Relaxed surfaces of InLuO3 (Ibca)

Miller indices refer to the conventional cell with roughly a = 10.2 Å, b = 10.2 Å, c = 10.2 Å. A slab's termination, or an adsorbate's site, needn't be the most stable one. Unless it was free, the lattice is the bulk crystal's, which may come from another functional.

A (111) slab with H2O added as an adsorbate (H2In24Lu24O73), relaxed in r2SCAN with the first 40 atoms held:
123
Lattice="14.5157 0 0 -7.2454 12.587 0 0 0 23.283" pbc="T T F"
O -0.042 2.027 6.439
O 5.481 11.619 6.416
O -5.551 11.562 6.458
O 3.709 1.933 6.789
O 10.996 2.315 6.814
O 7.06 8.495 6.775
O 7.004 2.234 6.858
O -2.04 5.001 6.929
O 9.104 5.122 6.887
O 5.544 5.382 6.86
O 3.874 8.342 6.919
O -1.869 11.822 6.925
In 14.474 0.01 7.18
Lu 9.037 2.981 7.241
Lu 7.419 6.453 7.238
Lu 11.205 0.209 7.337
Lu 1.762 2.796 7.337
In 5.205 3.303 7.263
In 8.74 9.672 7.406
In 7.103 0.168 7.502
In -1.62 3.018 7.491
In 10.86 6.197 7.494
In 3.732 6.363 7.54
Lu 5.45 9.76 7.498
Lu -3.864 12.476 7.486
O -1.989 7.654 7.608
Lu -0.368 6.152 7.712
Lu -1.797 9.78 7.696
O 1.587 7.095 7.804
In 2.149 9.233 7.75
O 0.358 10.333 7.787
O 9.085 0.733 7.991
O 9.303 7.642 8.041
O 3.245 4.347 8.064
O -3.875 10.258 8.24
O 0.327 4.158 8.269
O 3.519 10.855 8.262
O 1.643 1.035 8.475
O 12.821 0.951 8.493
O 7.252 10.754 8.528
O 8.932 3.302 9.345
O 7.141 6.198 9.345
O 5.595 3.167 9.384
O 6.886 0.085 9.636
O 11.024 6.045 9.669
O 3.862 6.596 9.694
O 5.253 9.183 9.748
O -1.94 3.468 9.753
O -0.359 6.447 9.822
O -1.636 9.62 9.839
O -3.348 12.556 9.76
O 1.938 9.184 9.915
In 8.808 1.178 10.167
Lu 3.849 4.374 10.176
Lu 1.745 7.048 10.174
Lu 9.088 7.123 10.175
Lu 0.309 10.639 10.167
In -0.006 4.203 10.373
In 7.239 4.223 10.388
In -2.081 7.543 10.374
In -3.647 10.521 10.409
In 3.616 10.527 10.384
In 2.015 0.922 10.536
Lu 5.38 1.324 10.612
Lu 12.748 1.405 10.581
Lu 10.656 4.067 10.559
In 5.679 7.282 10.612
Lu 6.916 10.415 10.59
O 5.289 11.84 10.863
O 1.941 4.986 10.955
O -5.668 11.434 10.987
O 1.968 11.854 11.034
O 10.622 1.857 11.075
O 0.308 2.078 11.058
O 3.454 2.423 11.13
O 7.592 8.375 11.143
O -3.935 8.463 11.091
O 7.327 2.251 11.439
O 5.536 5.153 11.429
O 8.879 5.273 11.387
O -0.065 10.33 12.232
O 1.585 7.463 12.282
O -0.293 4.467 12.445
O -1.628 7.339 12.442
O 3.685 10.186 12.516
O -3.439 10.779 12.564
O 5.145 0.812 12.749
O 11.22 4.103 12.652
O 5.369 7.725 12.776
O 12.847 1.306 12.901
O 6.853 10.673 13.007
In 5.068 11.795 13.022
In 1.647 5.402 13.133
Lu -5.513 11.292 13.119
O 1.85 0.832 13.323
In 10.776 2.091 13.257
In 3.562 2.224 13.298
Lu 0.174 2.454 13.3
In 7.351 8.312 13.281
Lu -3.437 8.524 13.34
Lu 1.764 11.307 13.276
Lu 3.24 8.251 13.407
In -1.551 11.391 13.392
Lu 7.041 2.012 13.542
In 9.233 5.146 13.507
Lu 5.425 5.472 13.532
In -0.054 8.508 13.471
Lu -1.861 5.418 13.614
O 2.014 3.493 13.848
O 10.587 0.104 13.877
O 8.937 3.069 13.914
O 5.343 3.331 13.887
O 7.444 6.229 13.918
O 9.09 9.219 13.878
O 3.457 6.16 13.96
O 10.751 6.468 14.036
O 0.148 12.554 14.012
O 1.695 9.405 14.323
O -1.75 9.491 14.337
O 0.076 6.476 14.494
O -1.203 3.588 14.799
H 0.355 6.487 15.415
H -1.273 3.474 15.748

A (111) slab with H2O added as an adsorbate (H2In24Lu24O73), relaxed in r2SCAN with the first 40 atoms held:
123
Lattice="14.5157 0 0 -7.2454 12.587 0 0 0 23.283" pbc="T T F"
O -0.042 2.027 6.439
O 5.481 11.619 6.416
O -5.551 11.562 6.458
O 3.709 1.933 6.789
O 10.996 2.315 6.814
O 7.06 8.495 6.775
O 7.004 2.234 6.858
O -2.04 5.001 6.929
O 9.104 5.122 6.887
O 5.544 5.382 6.86
O 3.874 8.342 6.919
O -1.869 11.822 6.925
In 14.474 0.01 7.18
Lu 9.037 2.981 7.241
Lu 7.419 6.453 7.238
Lu 11.205 0.209 7.337
Lu 1.762 2.796 7.337
In 5.205 3.303 7.263
In 8.74 9.672 7.406
In 7.103 0.168 7.502
In -1.62 3.018 7.491
In 10.86 6.197 7.494
In 3.732 6.363 7.54
Lu 5.45 9.76 7.498
Lu -3.864 12.476 7.486
O -1.989 7.654 7.608
Lu -0.368 6.152 7.712
Lu -1.797 9.78 7.696
O 1.587 7.095 7.804
In 2.149 9.233 7.75
O 0.358 10.333 7.787
O 9.085 0.733 7.991
O 9.303 7.642 8.041
O 3.245 4.347 8.064
O -3.875 10.258 8.24
O 0.327 4.158 8.269
O 3.519 10.855 8.262
O 1.643 1.035 8.475
O 12.821 0.951 8.493
O 7.252 10.754 8.528
O 8.946 3.301 9.349
O 7.135 6.196 9.343
O 5.588 3.177 9.385
O 6.892 0.083 9.637
O 11.011 6.026 9.656
O 3.843 6.593 9.708
O 5.251 9.181 9.748
O -3.323 12.553 9.746
O -1.936 3.471 9.772
O -0.365 6.441 9.827
O -1.635 9.642 9.824
O 1.937 9.185 9.907
In 8.809 1.174 10.159
Lu 3.818 4.381 10.192
Lu 1.74 7.057 10.249
Lu 9.075 7.117 10.173
Lu 0.316 10.63 10.181
In -2.113 7.571 10.261
In -0.02 4.224 10.392
In 7.239 4.221 10.387
In -3.645 10.518 10.391
In 3.615 10.513 10.396
In 2.071 0.877 10.516
Lu 5.398 1.331 10.61
Lu 12.734 1.397 10.567
Lu 10.657 4.068 10.591
In 5.668 7.274 10.611
Lu 6.91 10.408 10.592
O 5.288 11.85 10.885
O 0.328 2.01 10.96
O 1.895 4.978 11.013
O -3.962 8.48 11.035
O -5.657 11.397 10.959
O 1.977 11.857 11.024
O 10.628 1.857 11.078
O 3.461 2.421 11.127
O 7.586 8.372 11.139
O 7.342 2.25 11.436
O 5.536 5.136 11.423
O 8.886 5.268 11.394
O -0.029 10.286 12.242
O -1.682 7.408 12.302
O 1.665 7.514 12.331
O -0.368 4.29 12.513
O 3.699 10.176 12.53
O -3.416 10.778 12.54
O 5.168 0.805 12.74
O 11.232 4.1 12.718
O 5.4 7.702 12.767
O 12.888 1.345 12.984
O 6.866 10.685 12.995
In 5.075 11.792 13.044
Lu 0.327 2.295 13.074
Lu -5.491 11.256 13.089
O 1.946 0.792 13.186
In 10.744 2.085 13.243
In 3.61 2.252 13.292
In 1.581 5.433 13.292
In 7.371 8.29 13.281
Lu -3.425 8.556 13.294
Lu 1.768 11.291 13.262
Lu -1.801 5.649 13.448
In -1.515 11.362 13.374
Lu 7.056 1.995 13.542
In 9.27 5.149 13.52
Lu 5.454 5.452 13.528
Lu 3.355 8.231 13.503
In -0.007 8.429 13.575
O 10.591 0.107 13.859
O 8.931 3.069 13.924
O 5.373 3.318 13.901
O 1.993 3.445 13.86
O 3.495 6.097 13.938
O 7.475 6.222 13.925
O 9.102 9.215 13.859
O -3.746 6.515 13.995
O 0.165 12.543 14.004
O -1.737 9.47 14.316
O -0.001 6.417 14.354
O 1.679 9.464 14.402
H 2.687 9.184 15.528
O 3.638 8.833 15.741
H 3.57 8.172 16.434

A (111) slab with H2O added as an adsorbate (H2In24Lu24O73), relaxed in r2SCAN with the first 40 atoms held:
123
Lattice="14.5157 0 0 -7.2454 12.587 0 0 0 23.283" pbc="T T F"
O -0.042 2.027 6.439
O 5.481 11.619 6.416
O -5.551 11.562 6.458
O 3.709 1.933 6.789
O 10.996 2.315 6.814
O 7.06 8.495 6.775
O 7.004 2.234 6.858
O -2.04 5.001 6.929
O 9.104 5.122 6.887
O 5.544 5.382 6.86
O 3.874 8.342 6.919
O -1.869 11.822 6.925
In 14.474 0.01 7.18
Lu 9.037 2.981 7.241
Lu 7.419 6.453 7.238
Lu 11.205 0.209 7.337
Lu 1.762 2.796 7.337
In 5.205 3.303 7.263
In 8.74 9.672 7.406
In 7.103 0.168 7.502
In -1.62 3.018 7.491
In 10.86 6.197 7.494
In 3.732 6.363 7.54
Lu 5.45 9.76 7.498
Lu -3.864 12.476 7.486
O -1.989 7.654 7.608
Lu -0.368 6.152 7.712
Lu -1.797 9.78 7.696
O 1.587 7.095 7.804
In 2.149 9.233 7.75
O 0.358 10.333 7.787
O 9.085 0.733 7.991
O 9.303 7.642 8.041
O 3.245 4.347 8.064
O -3.875 10.258 8.24
O 0.327 4.158 8.269
O 3.519 10.855 8.262
O 1.643 1.035 8.475
O 12.821 0.951 8.493
O 7.252 10.754 8.528
O 8.943 3.304 9.348
O 7.135 6.197 9.345
O 5.591 3.18 9.386
O 6.892 0.078 9.638
O 11.01 6.03 9.658
O 3.848 6.593 9.703
O 5.251 9.18 9.749
O -3.331 12.558 9.749
O -1.938 3.474 9.769
O -0.368 6.434 9.825
O -1.636 9.644 9.827
O 1.938 9.181 9.906
In 8.808 1.171 10.161
Lu 3.827 4.382 10.19
Lu 1.738 7.046 10.211
Lu 9.076 7.119 10.173
Lu 0.317 10.625 10.192
In -2.11 7.571 10.268
In -0.01 4.202 10.395
In 7.24 4.225 10.391
In -3.648 10.523 10.394
In 3.614 10.518 10.39
In 2.056 0.891 10.524
Lu 5.398 1.329 10.605
Lu 12.739 1.401 10.567
Lu 10.657 4.068 10.588
In 5.667 7.279 10.62
Lu 6.913 10.411 10.592
O 5.288 11.848 10.872
O 0.32 2.018 10.976
O 1.906 4.977 11.016
O -3.962 8.484 11.038
O -5.655 11.4 10.965
O 1.975 11.854 11.034
O 10.622 1.858 11.073
O 3.466 2.427 11.128
O 7.582 8.37 11.144
O 7.341 2.252 11.435
O 5.533 5.148 11.432
O 8.887 5.27 11.396
O -1.681 7.407 12.311
O 1.648 7.501 12.286
O -0.025 10.279 12.256
O -0.342 4.294 12.517
O 3.705 10.179 12.52
O -3.415 10.781 12.548
O 5.176 0.802 12.736
O 11.238 4.099 12.715
O 5.39 7.717 12.791
O 12.863 1.339 12.942
O 6.87 10.704 12.999
In 5.073 11.798 13.03
Lu -5.493 11.269 13.095
O 1.942 0.815 13.183
In 10.739 2.08 13.236
Lu 0.28 2.292 13.15
In 3.623 2.242 13.28
In 1.579 5.443 13.262
In 7.372 8.286 13.281
Lu -3.425 8.557 13.297
Lu 1.776 11.275 13.288
Lu -1.797 5.642 13.447
Lu 3.269 8.241 13.443
In -1.512 11.361 13.378
Lu 7.059 1.995 13.541
In 9.27 5.147 13.519
Lu 5.439 5.469 13.539
In -0.002 8.436 13.606
O 10.594 0.103 13.869
O 8.933 3.068 13.922
O 5.375 3.325 13.895
O 2.049 3.477 13.899
O 7.472 6.218 13.926
O 9.098 9.22 13.857
O 3.478 6.137 13.965
O -3.744 6.511 14
O 0.166 12.539 14.012
O -1.738 9.47 14.327
O 0.007 6.416 14.354
O 1.746 9.413 14.37
H 1.077 3.216 15.253
O 0.205 2.777 15.489
H -0.196 3.246 16.226

A (111) slab with H2O added as an adsorbate (H2In24Lu24O73), relaxed in r2SCAN with the first 40 atoms held:
123
Lattice="14.5157 0 0 -7.2454 12.587 0 0 0 23.283" pbc="T T F"
O -0.042 2.027 6.439
O 5.481 11.619 6.416
O -5.551 11.562 6.458
O 3.709 1.933 6.789
O 10.996 2.315 6.814
O 7.06 8.495 6.775
O 7.004 2.234 6.858
O -2.04 5.001 6.929
O 9.104 5.122 6.887
O 5.544 5.382 6.86
O 3.874 8.342 6.919
O -1.869 11.822 6.925
In 14.474 0.01 7.18
Lu 9.037 2.981 7.241
Lu 7.419 6.453 7.238
Lu 11.205 0.209 7.337
Lu 1.762 2.796 7.337
In 5.205 3.303 7.263
In 8.74 9.672 7.406
In 7.103 0.168 7.502
In -1.62 3.018 7.491
In 10.86 6.197 7.494
In 3.732 6.363 7.54
Lu 5.45 9.76 7.498
Lu -3.864 12.476 7.486
O -1.989 7.654 7.608
Lu -0.368 6.152 7.712
Lu -1.797 9.78 7.696
O 1.587 7.095 7.804
In 2.149 9.233 7.75
O 0.358 10.333 7.787
O 9.085 0.733 7.991
O 9.303 7.642 8.041
O 3.245 4.347 8.064
O -3.875 10.258 8.24
O 0.327 4.158 8.269
O 3.519 10.855 8.262
O 1.643 1.035 8.475
O 12.821 0.951 8.493
O 7.252 10.754 8.528
O 8.933 3.3 9.345
O 7.143 6.195 9.345
O 5.596 3.166 9.384
O 6.886 0.082 9.636
O 11.025 6.042 9.668
O 3.863 6.595 9.694
O 5.254 9.18 9.747
O -1.939 3.466 9.753
O -0.358 6.446 9.822
O -1.635 9.618 9.84
O -3.348 12.553 9.759
O 1.939 9.182 9.914
In 8.808 1.176 10.167
Lu 3.851 4.373 10.176
Lu 1.746 7.045 10.175
Lu 9.09 7.12 10.175
Lu 0.31 10.636 10.168
In -0.006 4.202 10.373
In 7.24 4.22 10.389
In -2.079 7.539 10.378
In -3.646 10.517 10.409
In 3.617 10.525 10.384
In 2.017 0.919 10.536
Lu 5.381 1.322 10.611
Lu 12.748 1.403 10.58
Lu 10.657 4.064 10.56
In 5.68 7.28 10.612
Lu 6.917 10.412 10.59
O 5.29 11.837 10.861
O 1.943 4.984 10.953
O -5.666 11.428 10.985
O 1.968 11.852 11.034
O 10.622 1.855 11.074
O 0.31 2.075 11.051
O 3.456 2.421 11.129
O 7.593 8.372 11.143
O -3.932 8.458 11.093
O 7.328 2.248 11.438
O 5.538 5.151 11.429
O 8.882 5.27 11.389
O -0.063 10.323 12.232
O 1.588 7.459 12.282
O -0.288 4.464 12.443
O -1.626 7.328 12.446
O 3.687 10.182 12.515
O -3.436 10.774 12.564
O 5.146 0.808 12.748
O 11.224 4.095 12.654
O 5.371 7.721 12.777
O 12.85 1.299 12.897
O 6.856 10.669 13.006
In 5.07 11.791 13.021
In 1.648 5.396 13.132
Lu -5.51 11.286 13.118
O 1.852 0.827 13.318
In 10.778 2.085 13.256
In 3.566 2.222 13.296
Lu 0.182 2.442 13.289
In 7.354 8.306 13.28
Lu -3.434 8.516 13.342
Lu 1.765 11.301 13.276
Lu 3.242 8.246 13.407
In -1.549 11.385 13.391
Lu 7.043 2.007 13.541
In 9.236 5.14 13.51
Lu 5.427 5.468 13.532
In -0.051 8.5 13.473
Lu -1.855 5.403 13.622
O 2.017 3.486 13.847
O 10.588 0.099 13.876
O 8.938 3.063 13.912
O 5.348 3.327 13.886
O 7.447 6.224 13.918
O 9.093 9.214 13.877
O 3.458 6.154 13.959
O 10.757 6.459 14.041
O 0.148 12.548 14.011
O 1.698 9.399 14.324
O -1.748 9.485 14.336
O 0.081 6.468 14.497
O -1.182 3.574 14.793
H 0.369 6.487 15.415
H -1.188 3.429 15.741

A (111) slab with NH3 added as an adsorbate (H3In24Lu24NO72), relaxed in r2SCAN with the first 40 atoms held:
124
Lattice="14.5157 0 0 -7.2454 12.587 0 0 0 23.283" pbc="T T F"
O -0.042 2.027 6.439
O 5.481 11.619 6.416
O -5.551 11.562 6.458
O 3.709 1.933 6.789
O 10.996 2.315 6.814
O 7.06 8.495 6.775
O 7.004 2.234 6.858
O -2.04 5.001 6.929
O 9.104 5.122 6.887
O 5.544 5.382 6.86
O 3.874 8.342 6.919
O -1.869 11.822 6.925
In 14.474 0.01 7.18
Lu 9.037 2.981 7.241
Lu 7.419 6.453 7.238
Lu 11.205 0.209 7.337
Lu 1.762 2.796 7.337
In 5.205 3.303 7.263
In 8.74 9.672 7.406
In 7.103 0.168 7.502
In -1.62 3.018 7.491
In 10.86 6.197 7.494
In 3.732 6.363 7.54
Lu 5.45 9.76 7.498
Lu -3.864 12.476 7.486
O -1.989 7.654 7.608
Lu -0.368 6.152 7.712
Lu -1.797 9.78 7.696
O 1.587 7.095 7.804
In 2.149 9.233 7.75
O 0.358 10.333 7.787
O 9.085 0.733 7.991
O 9.303 7.642 8.041
O 3.245 4.347 8.064
O -3.875 10.258 8.24
O 0.327 4.158 8.269
O 3.519 10.855 8.262
O 1.643 1.035 8.475
O 12.821 0.951 8.493
O 7.252 10.754 8.528
O 8.943 3.3 9.349
O 7.132 6.198 9.345
O 5.588 3.176 9.388
O 6.895 0.079 9.64
O 11.013 6.032 9.662
O 3.851 6.589 9.702
O -3.32 12.553 9.746
O -1.937 3.474 9.771
O -0.367 6.436 9.829
O 5.251 9.182 9.752
O -1.632 9.635 9.829
O 1.939 9.183 9.904
In 8.81 1.171 10.162
Lu 3.82 4.377 10.193
Lu 1.745 7.046 10.214
Lu 9.077 7.12 10.172
Lu 0.317 10.625 10.191
In -2.103 7.562 10.31
In -0.026 4.233 10.398
In 7.234 4.223 10.387
In -3.638 10.514 10.392
In 3.615 10.518 10.393
In 2.074 0.876 10.513
Lu 5.401 1.328 10.613
Lu 12.737 1.403 10.563
Lu 10.653 4.072 10.585
In 5.667 7.278 10.622
Lu 6.912 10.412 10.593
O 5.291 11.857 10.878
O 0.331 2.011 10.959
O 1.897 4.974 11.014
O -3.963 8.481 11.044
O -5.651 11.397 10.958
O 1.978 11.854 11.034
O 10.629 1.856 11.076
O 3.463 2.418 11.131
O 7.584 8.372 11.144
O 7.342 2.252 11.44
O 5.528 5.143 11.433
O 8.877 5.269 11.389
O 1.675 7.504 12.277
O -0.027 10.287 12.257
O -1.678 7.408 12.352
O -0.367 4.294 12.523
O 3.713 10.187 12.525
O -3.409 10.778 12.541
O 5.172 0.806 12.745
O 11.214 4.102 12.71
O 5.394 7.715 12.789
O 12.888 1.36 12.986
O 6.875 10.713 12.998
In 5.081 11.807 13.034
Lu 0.331 2.299 13.068
Lu -5.489 11.257 13.087
O 1.947 0.794 13.203
In 10.739 2.086 13.238
In 3.612 2.251 13.295
In 1.585 5.437 13.288
In 7.378 8.277 13.282
Lu -3.417 8.558 13.3
Lu 1.779 11.278 13.287
Lu 3.271 8.243 13.445
In -1.513 11.364 13.386
Lu 7.054 1.995 13.545
In 9.259 5.143 13.508
Lu 5.435 5.466 13.54
Lu -1.82 5.59 13.526
In -0.005 8.437 13.588
O 10.601 0.111 13.872
O 8.93 3.066 13.936
O 5.368 3.324 13.907
O 1.997 3.451 13.866
O 7.465 6.212 13.934
O 9.097 9.219 13.867
O 3.484 6.138 13.981
O 10.731 6.528 13.991
O 0.17 12.543 14.018
O -1.738 9.483 14.345
O 0.047 6.447 14.356
O 1.747 9.421 14.365
N -1.819 4.907 15.891
H -0.944 5.359 16.151
H -1.837 3.979 16.293
H -2.573 5.43 16.322

A (111) slab with NH3 added as an adsorbate (H3In24Lu24NO72), relaxed in r2SCAN with the first 40 atoms held:
124
Lattice="14.5157 0 0 -7.2454 12.587 0 0 0 23.283" pbc="T T F"
O -0.042 2.027 6.439
O 5.481 11.619 6.416
O -5.551 11.562 6.458
O 3.709 1.933 6.789
O 10.996 2.315 6.814
O 7.06 8.495 6.775
O 7.004 2.234 6.858
O -2.04 5.001 6.929
O 9.104 5.122 6.887
O 5.544 5.382 6.86
O 3.874 8.342 6.919
O -1.869 11.822 6.925
In 14.474 0.01 7.18
Lu 9.037 2.981 7.241
Lu 7.419 6.453 7.238
Lu 11.205 0.209 7.337
Lu 1.762 2.796 7.337
In 5.205 3.303 7.263
In 8.74 9.672 7.406
In 7.103 0.168 7.502
In -1.62 3.018 7.491
In 10.86 6.197 7.494
In 3.732 6.363 7.54
Lu 5.45 9.76 7.498
Lu -3.864 12.476 7.486
O -1.989 7.654 7.608
Lu -0.368 6.152 7.712
Lu -1.797 9.78 7.696
O 1.587 7.095 7.804
In 2.149 9.233 7.75
O 0.358 10.333 7.787
O 9.085 0.733 7.991
O 9.303 7.642 8.041
O 3.245 4.347 8.064
O -3.875 10.258 8.24
O 0.327 4.158 8.269
O 3.519 10.855 8.262
O 1.643 1.035 8.475
O 12.821 0.951 8.493
O 7.252 10.754 8.528
O 7.134 6.197 9.344
O 5.588 3.175 9.386
O 8.946 3.301 9.35
O 6.894 0.084 9.638
O 11.01 6.027 9.658
O 3.843 6.592 9.707
O 5.252 9.182 9.749
O -3.322 12.553 9.746
O -1.938 3.473 9.772
O -0.365 6.441 9.828
O -1.635 9.643 9.824
O 1.938 9.184 9.909
In 8.81 1.172 10.16
Lu 3.816 4.379 10.191
Lu 9.075 7.118 10.172
Lu 0.317 10.63 10.182
Lu 1.742 7.056 10.254
In -2.112 7.572 10.262
In -0.021 4.228 10.391
In 7.237 4.221 10.387
In -3.643 10.518 10.392
In 3.615 10.511 10.396
In 2.072 0.878 10.513
Lu 5.399 1.33 10.611
Lu 12.735 1.401 10.565
Lu 10.654 4.069 10.593
In 5.664 7.276 10.613
Lu 6.911 10.411 10.591
O 5.289 11.853 10.88
O 0.329 2.008 10.961
O 1.896 4.972 11.012
O -3.963 8.481 11.035
O -5.655 11.399 10.96
O 1.981 11.855 11.026
O 10.628 1.856 11.081
O 3.461 2.419 11.129
O 7.587 8.374 11.139
O 7.342 2.25 11.438
O 5.533 5.135 11.423
O 8.883 5.269 11.397
O -0.035 10.293 12.239
O -1.682 7.412 12.304
O 1.669 7.497 12.334
O -0.372 4.292 12.51
O 3.709 10.18 12.533
O -3.416 10.777 12.543
O 5.168 0.806 12.743
O 11.226 4.1 12.723
O 5.401 7.702 12.768
O 12.885 1.353 12.986
O 6.869 10.699 13.004
In 5.076 11.802 13.034
Lu 0.326 2.3 13.072
Lu -5.492 11.258 13.089
O 1.943 0.793 13.204
In 10.74 2.082 13.246
In 3.609 2.253 13.293
In 1.586 5.443 13.293
In 7.375 8.278 13.274
Lu -3.423 8.559 13.294
Lu 1.767 11.277 13.269
Lu -1.8 5.653 13.446
In -1.514 11.362 13.376
Lu 7.054 1.993 13.543
In 9.272 5.145 13.521
Lu 5.446 5.456 13.526
Lu 3.343 8.258 13.536
In 0.006 8.432 13.584
O 10.595 0.104 13.876
O 8.929 3.066 13.931
O 5.369 3.319 13.906
O 1.993 3.452 13.858
O 7.473 6.216 13.936
O 9.097 9.214 13.865
O 3.495 6.108 13.968
O -3.748 6.516 13.998
O 0.166 12.542 14.013
O -1.736 9.469 14.319
O -0.004 6.415 14.36
O 1.701 9.446 14.377
N 3.94 8.604 15.898
H 3.053 9.081 16.068
H 4.683 9.152 16.314
H 3.908 7.713 16.381

A (111) slab with NH3 added as an adsorbate (H3In24Lu24NO72), relaxed in r2SCAN with the first 40 atoms held:
124
Lattice="14.5157 0 0 -7.2454 12.587 0 0 0 23.283" pbc="T T F"
O -0.042 2.027 6.439
O 5.481 11.619 6.416
O -5.551 11.562 6.458
O 3.709 1.933 6.789
O 10.996 2.315 6.814
O 7.06 8.495 6.775
O 7.004 2.234 6.858
O -2.04 5.001 6.929
O 9.104 5.122 6.887
O 5.544 5.382 6.86
O 3.874 8.342 6.919
O -1.869 11.822 6.925
In 14.474 0.01 7.18
Lu 9.037 2.981 7.241
Lu 7.419 6.453 7.238
Lu 11.205 0.209 7.337
Lu 1.762 2.796 7.337
In 5.205 3.303 7.263
In 8.74 9.672 7.406
In 7.103 0.168 7.502
In -1.62 3.018 7.491
In 10.86 6.197 7.494
In 3.732 6.363 7.54
Lu 5.45 9.76 7.498
Lu -3.864 12.476 7.486
O -1.989 7.654 7.608
Lu -0.368 6.152 7.712
Lu -1.797 9.78 7.696
O 1.587 7.095 7.804
In 2.149 9.233 7.75
O 0.358 10.333 7.787
O 9.085 0.733 7.991
O 9.303 7.642 8.041
O 3.245 4.347 8.064
O -3.875 10.258 8.24
O 0.327 4.158 8.269
O 3.519 10.855 8.262
O 1.643 1.035 8.475
O 12.821 0.951 8.493
O 7.252 10.754 8.528
O 8.942 3.302 9.348
O 7.134 6.197 9.346
O 5.59 3.176 9.387
O 6.894 0.077 9.639
O 11.011 6.031 9.659
O 3.849 6.591 9.703
O -3.331 12.557 9.746
O -1.935 3.469 9.768
O -0.37 6.437 9.823
O 5.253 9.182 9.752
O -1.637 9.649 9.827
O 1.939 9.182 9.908
In 8.81 1.17 10.161
Lu 3.825 4.378 10.192
Lu 1.735 7.046 10.209
Lu 9.075 7.118 10.173
Lu 0.317 10.624 10.195
In -2.111 7.577 10.26
In -0.005 4.194 10.394
In 7.238 4.223 10.391
In -3.65 10.527 10.396
In 3.615 10.52 10.391
In 2.053 0.897 10.512
Lu 5.398 1.326 10.607
Lu 12.753 1.402 10.577
Lu 10.657 4.063 10.582
In 5.667 7.278 10.619
Lu 6.914 10.414 10.594
O 5.29 11.848 10.874
O 0.33 2.015 11.004
O 1.906 4.981 11
O -3.964 8.487 11.037
O -5.658 11.421 10.977
O 1.974 11.853 11.039
O 10.626 1.855 11.071
O 3.464 2.413 11.127
O 7.585 8.373 11.144
O 7.341 2.25 11.437
O 5.53 5.145 11.434
O 8.884 5.267 11.392
O -1.675 7.428 12.304
O 1.639 7.49 12.293
O -0.025 10.276 12.26
O -0.354 4.305 12.5
O 3.703 10.181 12.523
O -3.417 10.783 12.551
O 5.175 0.8 12.738
O 11.229 4.099 12.71
O 5.389 7.716 12.786
O 12.862 1.339 12.954
O 6.866 10.697 13.005
In 5.073 11.802 13.03
Lu -5.497 11.274 13.106
In 10.741 2.076 13.231
Lu 0.298 2.327 13.201
O 1.927 0.802 13.313
In 3.618 2.236 13.289
In 1.589 5.439 13.253
In 7.369 8.29 13.28
Lu -3.429 8.564 13.295
Lu 1.774 11.271 13.29
Lu -1.808 5.65 13.408
Lu 3.268 8.24 13.44
In -1.512 11.358 13.38
Lu 7.058 1.992 13.542
In 9.264 5.145 13.513
Lu 5.436 5.466 13.541
In -0.007 8.423 13.612
O 2.05 3.481 13.831
O 10.591 0.101 13.879
O 8.935 3.065 13.926
O 5.379 3.322 13.903
O 7.468 6.219 13.926
O 9.096 9.222 13.868
O 3.482 6.146 13.979
O -3.75 6.515 13.984
O 0.165 12.536 14.018
O -1.738 9.466 14.333
O -0.009 6.379 14.367
O 1.741 9.404 14.372
N -0.227 3.078 15.549
H -0.102 4.092 15.57
H 0.583 2.726 16.053
H -1.041 2.856 16.112
